Relaxed point defects in HgBaO2 (R-3m)

Each is one defect in a periodic cell, named by the atoms that it adds and removes. Nearby atoms may have rearranged, and its site needn't be the most stable one. Unless it was free, the lattice is the bulk crystal's, which may come from another functional.

One O vacancy (Ba16Hg16O31), relaxed in r2SCAN:
63
Lattice="8.2515 -4.764 -6.4676 0 9.528 -6.4676 16.5031 9.528 -6.4676" pbc="T T T"
Ba 16.503 9.528 -16.156
Ba 22.615 13.057 -16.136
O 14.446 8.34 -14.887
O 18.56 8.34 -14.887
O 22.687 8.371 -14.874
O 16.503 11.903 -14.887
O 20.636 11.914 -14.901
O 18.593 15.462 -14.874
Hg 12.377 4.752 -12.912
Hg 16.503 4.77 -12.931
Hg 20.629 4.752 -12.912
Hg 10.304 8.343 -12.912
Hg 14.433 8.333 -12.919
Hg 18.573 8.333 -12.919
Hg 12.382 11.907 -12.931
Hg 16.503 11.918 -12.919
Hg 20.624 11.907 -12.931
Hg 14.43 15.489 -12.912
Hg 8.252 4.764 -12.671
O 16.503 4.775 -10.971
O 14.418 8.324 -10.958
O 18.588 8.324 -10.958
O 12.387 11.905 -10.971
O 16.503 11.936 -10.958
O 12.365 4.754 -10.945
O 20.641 4.754 -10.945
O 10.299 8.332 -10.945
O 14.437 15.499 -10.945
Ba 8.252 -0.003 -9.688
Ba 10.391 3.529 -9.669
Ba 14.462 3.581 -9.702
Ba 18.544 3.581 -9.702
Ba 4.123 7.147 -9.688
Ba 12.38 7.147 -9.688
Ba 8.252 7.234 -9.669
Ba 10.332 10.734 -9.702
Ba 12.373 14.269 -9.702
Ba 16.503 7.213 -9.611
Ba 14.498 10.686 -9.611
O 8.252 2.451 -8.46
O 6.248 5.921 -8.46
O 10.255 5.921 -8.46
O 10.319 -1.157 -8.407
O 12.37 2.386 -8.434
O 14.413 5.934 -8.407
O 4.157 9.515 -8.407
O 8.252 9.52 -8.434
O 12.346 9.515 -8.407
O 16.503 9.528 -8.439
Hg 8.252 2.423 -6.489
Hg 6.224 5.935 -6.489
Hg 10.279 5.935 -6.489
Hg 6.199 -1.185 -6.444
Hg 2.073 5.961 -6.444
O 6.204 -1.196 -4.477
O 4.116 2.376 -4.503
O 8.252 2.385 -4.526
O 2.066 5.971 -4.477
O 6.191 5.953 -4.526
O 10.312 5.953 -4.526
Ba 6.171 1.206 -3.234
Ba 4.13 4.741 -3.234
Ba 2.005 1.158 -3.143
